Relaxed structures from a DFT study of a Si dangling bond (backed by three Si, a model of the Pb1 centre) near the interface of nitrided SiO2 on Si(001)

They can include metastable forms and reference structures, such as a clean host or a free molecule. Learned potentials proposed many of the starting structures, and made any amorphous part.

A periodic cell (H9N18O158Si338, charge +1), relaxed in HSE06:
523
Lattice="12.1738 12.1738 0 -12.1738 12.1738 0 0.1774 0.0424 29.7856" pbc="T T T"
O 0.648 5.746 0.127
O -7.3 9.837 0.186
O 4.877 9.831 0.186
O 0.74 17.933 0.156
Si -1.475 11.739 0.338
Si 10.698 11.727 0.342
O -4.968 14.778 0.346
O 7.216 14.762 0.335
Si -10.565 12.449 0.372
Si 1.609 12.484 0.37
Si -1.43 7.901 0.608
Si -5.805 10.357 0.618
Si 6.371 10.37 0.623
Si -3.41 15.222 0.574
Si 8.762 15.22 0.572
Si 4.023 17.548 0.571
Si -1.401 20.055 0.614
O 1.111 3.366 0.671
Si -3.692 6.991 0.744
Si -8.749 9.265 0.723
Si 3.408 9.327 0.71
Si -6.376 14.046 0.66
Si 5.78 14.09 0.678
O 1.28 15.583 0.669
Si -3.673 19.163 0.747
Si 3.732 5.306 0.988
Si 0.016 6.335 1.572
Si 0.076 18.512 1.576
Si -2.379 13.437 1.749
Si 9.787 13.429 1.749
Si 1.358 2.17 1.772
Si -1.24 9.891 1.817
Si 1.409 14.384 1.77
Si -1.23 22.054 1.819
Si -3.572 4.96 1.901
Si 3.776 7.379 1.936
Si -4.828 8.64 1.917
Si 7.364 8.649 1.909
Si 4.854 15.835 1.918
Si -3.544 17.136 1.906
Si 3.755 19.458 1.889
Si -9.755 10.922 1.965
Si 2.416 10.96 1.974
Si -6.064 12.195 2.023
Si 6.103 12.211 2.014
Si -7.258 15.795 1.962
Si -0.554 1.814 3.144
Si -1.635 5.434 3.114
Si 1.807 6.711 3.123
Si -0.53 14.013 3.118
Si -1.602 17.614 3.11
Si 1.84 18.928 3.138
Si 0.594 10.302 3.245
Si -4.14 12.789 3.23
Si 8.025 12.786 3.231
Si -5.395 16.506 3.244
Si 6.733 16.494 3.214
Si -6.62 7.914 3.253
Si 5.601 7.931 3.287
Si -3.01 9.286 3.253
Si 9.174 9.286 3.259
Si -7.941 11.633 3.302
Si 4.243 11.644 3.311
Si -9.142 15.143 3.256
Si 3.081 15.141 3.266
Si 0.597 22.469 3.255
Si -1.122 3.643 4.54
Si 2.424 4.875 4.513
Si -2.323 7.329 4.454
Si 0.038 12.194 4.541
Si 7.378 14.646 4.544
Si -1.111 15.82 4.539
Si 2.433 17.057 4.497
Si -2.313 19.501 4.455
Si -6.027 6.105 4.612
Si 1.262 8.511 4.587
Si -7.277 9.756 4.577
Si 4.904 9.772 4.59
Si -12.142 12.179 4.554
Si -4.783 14.638 4.558
Si -6.017 18.279 4.633
Si 1.252 20.676 4.598
Si -3.596 11.024 4.673
Si 8.58 11.026 4.672
Si -8.468 13.414 4.689
Si 3.702 13.419 4.702
Si -2.971 3.077 5.904
Si 0.653 4.271 5.934
Si 4.272 5.488 5.897
Si -4.149 6.721 5.879
Si -0.569 7.908 5.917
Si -9.087 9.131 5.935
Si 3.093 9.129 5.936
Si -5.453 10.377 5.947
Si -2.956 15.252 5.907
Si 0.668 16.45 5.925
Si 4.27 17.662 5.891
Si -4.134 18.898 5.889
Si -0.571 20.09 5.931
Si 6.731 10.383 5.957
Si -1.742 11.609 5.967
Si 10.427 11.603 5.981
Si -10.339 12.796 5.96
Si 1.838 12.792 5.963
Si -6.6 14.034 5.957
Si 5.575 14.033 5.96
Si 1.263 2.464 7.305
Si -3.574 4.907 7.27
Si 0.046 6.101 7.288
Si 3.691 7.3 7.288
Si -4.8 8.533 7.261
Si 7.378 8.534 7.268
Si -1.146 9.749 7.287
Si -9.695 10.956 7.29
Si 2.472 10.954 7.291
Si -6.034 12.194 7.312
Si 6.143 12.199 7.318
Si -2.363 13.437 7.295
Si 9.805 13.44 7.295
Si 1.265 14.64 7.301
Si -7.258 15.86 7.286
Si 4.917 15.864 7.283
Si -3.567 17.079 7.275
Si 0.049 18.273 7.285
Si 3.693 19.474 7.284
Si -1.154 21.919 7.3
Si -6.635 7.913 8.622
Si 5.54 7.912 8.624
Si -2.987 9.145 8.634
Si 9.185 9.147 8.648
Si -7.872 11.578 8.646
Si 4.301 11.576 8.644
Si -4.188 12.801 8.638
Si 7.986 12.802 8.646
Si -5.42 16.486 8.627
Si 6.752 16.486 8.627
Si -0.556 1.866 8.664
Si 3.094 3.068 8.655
Si -1.767 5.514 8.653
Si 1.87 6.705 8.657
Si 0.672 10.333 8.662
Si -0.551 14.041 8.663
Si 3.096 15.242 8.652
Si -1.76 17.687 8.656
Si 1.873 18.88 8.654
Si 0.673 22.512 8.66
Si -1.141 3.704 10.007
Si 2.508 4.9 10.03
Si -6.023 6.122 10.023
Si 6.151 6.12 10.024
Si -2.386 7.333 10.021
Si 1.262 8.512 10.039
Si -7.27 9.733 9.988
Si 4.902 9.733 9.988
Si -3.592 10.966 9.993
Si 8.579 10.968 10.001
Si -12.109 12.184 9.981
Si 0.066 12.184 9.98
Si -8.487 13.403 9.992
Si 3.686 13.403 9.99
Si -4.804 14.64 9.962
Si 7.369 14.643 9.965
Si -1.14 15.876 10.009
Si 2.508 17.074 10.027
Si -2.384 19.505 10.025
Si 1.265 20.687 10.035
Si -2.98 3.095 11.32
Si -5.438 10.343 11.325
Si 6.733 10.344 11.329
Si -1.748 11.566 11.329
Si 10.426 11.567 11.333
Si -6.641 14.026 11.296
Si 5.531 14.026 11.296
Si -2.98 15.268 11.32
Si 0.683 4.286 11.382
Si 4.328 5.541 11.406
Si -4.201 6.72 11.397
Si -0.573 7.93 11.403
Si 3.088 9.125 11.391
Si -10.3 12.777 11.363
Si 1.875 12.776 11.362
Si 0.685 16.46 11.382
Si 4.327 17.715 11.404
Si -4.2 18.892 11.399
Si -0.57 20.105 11.403
Si 3.089 21.299 11.39
Si -6.088 12.181 12.627
Si 6.084 12.182 12.629
Si -2.332 13.432 12.61
Si 9.842 13.433 12.611
Si 1.314 2.442 12.709
Si -3.584 4.873 12.742
Si -4.832 8.554 12.739
Si 7.342 8.553 12.74
Si -9.747 10.938 12.742
Si 2.427 10.939 12.743
Si 1.314 14.616 12.709
Si -7.185 15.848 12.675
Si 4.988 15.848 12.674
Si -3.584 17.045 12.742
Si 0.044 6.094 12.753
Si 3.712 7.358 12.824
Si -1.173 9.777 12.754
Si 0.046 18.268 12.752
Si 3.712 19.531 12.824
Si -1.172 21.95 12.755
Si -4.208 12.833 13.841
Si 7.965 12.833 13.841
Si -0.525 1.814 14.03
Si -7.899 11.554 14.028
Si 4.274 11.555 14.031
Si -0.525 13.987 14.028
Si -8.982 15.227 14.01
Si 3.192 15.227 14.011
Si -1.757 5.419 14.123
Si 1.828 6.735 14.139
Si -3.011 9.182 14.088
Si 9.163 9.182 14.089
Si -5.4 16.423 14.107
Si 6.774 16.423 14.106
Si -1.756 17.593 14.121
Si 1.828 18.909 14.14
Si -6.603 7.978 14.189
Si 5.57 7.979 14.19
Si 0.615 10.353 14.185
Si 0.616 22.527 14.186
Si -3.638 11.131 15.29
Si 8.536 11.132 15.291
Si -4.76 14.528 15.346
Si 7.415 14.529 15.346
Si 2.524 4.841 15.354
Si -2.386 7.294 15.371
Si -8.413 13.396 15.369
Si 3.76 13.397 15.371
Si 2.524 17.015 15.355
Si -2.385 19.467 15.37
Si -1.129 3.563 15.477
Si -7.209 9.88 15.541
Si 4.965 9.881 15.543
Si 0.017 12.226 15.514
Si 12.19 12.225 15.515
Si -1.129 15.736 15.475
Si -6.007 18.223 15.486
Si 6.168 18.223 15.485
Si 1.182 8.525 15.591
Si 1.183 20.699 15.591
Si -6.411 13.445 16.603
Si 5.763 13.446 16.604
Si 0.882 3.862 16.693
Si 4.171 5.824 16.709
Si -4.245 6.976 16.719
Si -5.545 11.217 16.675
Si 6.629 11.218 16.676
Si -2.054 12.178 16.677
Si 10.119 12.178 16.678
Si -10.306 13.088 16.726
Si 1.868 13.088 16.727
Si -2.805 14.578 16.658
Si 9.369 14.578 16.659
Si 0.881 16.036 16.694
Si 4.171 17.999 16.71
Si -4.245 19.152 16.718
Si 3.19 8.894 16.799
Si 3.191 21.068 16.799
Si -0.798 8.086 16.875
H -1.379 9.458 16.923
Si -0.798 20.26 16.875
H -1.38 21.631 16.922
O 3.711 7.362 17.005
O -4.938 8.483 17.01
O 7.238 8.485 17.009
O 3.713 19.536 17.005
O 1.394 2.401 17.258
O 1.392 14.574 17.259
O 0.723 4.879 17.952
O -9.846 12.147 17.99
O 2.329 12.148 17.991
H -6.586 14.007 17.968
H 5.588 14.007 17.969
O 0.721 17.053 17.952
O -3.146 15.38 18.091
O 9.03 15.38 18.092
O 4.23 5.17 18.204
N -2.203 11.349 18.227
N 9.971 11.349 18.228
O 4.23 17.346 18.205
N -4.977 10.803 18.334
N 7.197 10.804 18.335
N -9.16 9.49 18.441
N 3.013 9.49 18.441
O 0.422 10.47 18.381
O 0.422 22.642 18.379
Si -5.132 9.102 18.512
Si 7.042 9.103 18.511
Si -10.215 10.798 18.812
Si 1.96 10.798 18.813
Si -3.76 6.687 19.014
O -6.603 8.751 19.038
O 5.57 8.751 19.035
Si -3.762 18.861 19.012
Si -3.692 11.669 19.077
Si 8.482 11.669 19.078
Si -0.983 7.469 19.228
Si -0.973 10.578 19.196
Si -0.985 19.642 19.228
Si -0.973 22.751 19.196
O -3.973 13.268 19.271
O 8.202 13.269 19.273
O -4.04 8.277 19.4
O 8.132 8.277 19.401
Si 0.841 5.224 19.523
O -5.015 5.834 19.547
Si -3.789 14.869 19.491
Si 8.387 14.87 19.493
Si 0.84 17.398 19.524
O -5.016 18.007 19.543
Si -8.102 8.743 19.609
Si 4.072 8.741 19.608
Si 3.812 5.592 19.718
N -2.22 6.208 19.664
O 0.428 6.791 19.701
Si 3.812 17.767 19.719
N -2.221 18.381 19.661
O 0.426 18.964 19.701
O 3.721 7.193 19.932
O -5.263 15.458 19.87
O 6.913 15.459 19.871
O 3.72 19.368 19.934
N -1.21 9.019 20.04
N -1.211 21.192 20.04
O 2.342 4.987 20.062
O 2.342 17.162 20.062
O -0.288 4.346 20.279
O -0.291 16.52 20.278
O -10.198 11.045 20.406
O 1.978 11.044 20.408
O -0.831 11.702 20.376
O 11.345 11.7 20.376
Si -5.626 16.898 20.534
Si 6.548 16.898 20.535
O -3.407 11.153 20.59
O 8.768 11.154 20.592
Si -1.803 4.799 20.691
O 4.95 4.92 20.658
Si -1.806 16.972 20.688
O 4.95 17.094 20.657
N -2.78 3.304 20.785
N -2.783 15.477 20.783
O -8.141 9.615 20.979
O 4.033 9.609 20.98
Si -2.084 11.678 21.402
Si 10.091 11.678 21.402
Si -9.264 10.58 21.639
Si 2.911 10.575 21.64
Si -1.447 9.023 21.775
Si -1.445 21.197 21.777
O -4.852 17.155 21.937
O 7.322 17.152 21.939
O -2.349 13.075 22.066
O 9.833 13.077 22.065
O -1.674 5.332 22.237
O -2.754 8.201 22.242
O -1.681 17.505 22.234
O -2.75 20.373 22.246
O -8.703 11.94 22.304
O 3.476 11.929 22.31
Si -2.867 14.574 22.294
Si 9.311 14.574 22.295
O -1.696 10.504 22.412
O 10.477 10.504 22.413
O -0.148 8.483 22.58
O -0.143 20.661 22.58
O 2.145 9.717 22.761
O 2.148 21.898 22.763
O -4.326 14.402 23.024
O 7.853 14.4 23.024
O -6.342 12.693 23.077
O 5.84 12.687 23.075
O -1.793 3.003 23.329
O -1.799 15.178 23.328
Si -5.137 5.644 23.381
Si -5.134 17.819 23.38
Si -1.19 4.481 23.532
O 5.442 5.536 23.47
O -4.737 7.205 23.532
Si -1.19 16.654 23.525
O 5.44 17.719 23.466
O -4.739 19.381 23.532
O 0.417 4.434 23.64
Si 0.925 9.118 23.61
Si -7.874 12.49 23.559
Si 4.31 12.48 23.562
O 0.416 16.604 23.62
Si 0.93 21.294 23.612
Si -3.441 8.169 23.716
Si -3.439 20.341 23.72
O 2.89 5.254 24.02
Si -5.194 13.403 23.975
Si 6.984 13.401 23.975
O 2.888 17.425 24.009
O -8.336 13.935 24.167
O 3.842 13.923 24.167
O -3.806 9.645 24.309
O 8.376 9.644 24.314
O -4.401 4.778 24.538
O -4.396 16.955 24.536
Si 4.371 5.433 24.639
O 1.39 7.923 24.593
O 0.352 10.284 24.56
O -4.275 12.244 24.573
O 7.906 12.242 24.571
Si 4.366 17.606 24.633
O 1.397 20.099 24.592
O 0.356 22.458 24.564
Si 1.57 4.657 24.734
H -2.517 7.543 24.656
O -8.01 11.394 24.745
O 4.185 11.38 24.745
Si 1.567 16.822 24.719
H -2.521 19.708 24.66
O -1.823 5.03 24.908
O -1.817 17.204 24.905
O -1.909 11.439 25.088
O 10.272 11.441 25.092
Si -3.463 10.991 25.155
Si 8.718 10.992 25.158
O -5.997 14.133 25.224
O 6.18 14.131 25.221
Si -7.552 14.633 25.431
Si 4.625 14.629 25.429
O 4.529 6.783 25.514
O 4.656 16.249 25.468
O -7.518 16.253 25.483
O 4.518 18.952 25.514
O 1.893 3.327 25.587
Si -3.218 4.639 25.639
O 1.884 15.484 25.558
Si -3.211 16.814 25.635
Si -0.534 10.914 25.737
Si -0.527 23.089 25.742
O 1.102 5.669 25.88
O -6.827 9.383 25.903
O 5.362 9.382 25.933
O 1.09 17.838 25.857
Si 0.872 7.239 25.961
Si 0.878 19.408 25.957
Si -7.823 10.649 26.146
O -0.696 7.424 26.248
Si 4.365 10.652 26.156
O -0.69 19.605 26.245
O -3.132 15.324 26.264
O 9.043 15.324 26.268
Si -6.924 7.857 26.473
Si 5.257 7.852 26.486
O 0.318 12.05 26.498
O -11.845 12.053 26.501
O -9.202 10.008 26.721
O 2.987 10.001 26.724
O -3.828 10.773 26.716
O 8.354 10.773 26.718
O -3.48 5.652 26.848
O -5.452 7.361 26.832
O -3.474 17.824 26.847
O 6.724 7.349 26.853
O -0.932 9.868 26.896
N -8.394 14.23 26.909
N 3.779 14.232 26.903
O -0.927 22.046 26.903
Si 2.298 2.932 27.099
Si 2.291 15.112 27.079
O 1.668 7.805 27.234
O 1.677 19.97 27.229
O -2.977 8.19 27.269
Si -1.381 8.399 27.33
O -7.338 11.748 27.254
O 4.839 11.755 27.262
O -2.969 20.361 27.281
Si -1.372 20.573 27.335
Si -4.041 7.002 27.499
O -1.371 13.699 27.499
O 10.798 13.687 27.494
Si -4.03 19.171 27.508
Si -2.783 14.455 27.591
Si 9.39 14.452 27.595
O 1.152 2.021 27.735
Si 2.857 8.735 27.73
H -4.899 13.511 27.682
O 1.166 14.179 27.724
Si 2.854 20.915 27.733
Si 0.06 0.85 27.767
O 4.268 7.924 27.774
Si 0.062 13.026 27.763
H 7.269 13.523 27.778
O 4.274 20.124 27.764
N -3.942 13.232 27.851
N 8.233 13.23 27.863
Si -7.973 13.019 28.049
O 2.361 4.214 28.14
Si -3.732 11.559 28.126
Si 8.443 11.558 28.129
Si 4.207 13.034 28.054
O 2.327 16.408 28.074
O -0.854 8.105 28.815
O -2.658 15.491 28.85
O -0.842 20.274 28.817
O -2.644 3.314 28.852
O 9.861 11.343 28.908
O -2.312 11.356 28.902
O -4.866 10.866 29.05
O 7.306 10.861 29.048
O -9.23 12.609 28.985
O 2.951 12.605 28.988
O -6.838 13.653 29.017
O 5.341 13.661 29.023
O -4.232 6.776 29.074
O -4.227 18.934 29.082
O 2.561 9.184 29.242
H 5.104 17.794 29.196
O 2.566 21.362 29.244
N 0.208 0.114 29.352
N 0.21 12.296 29.352
Si 2.081 16.866 29.625
Si 1.938 4.636 29.652
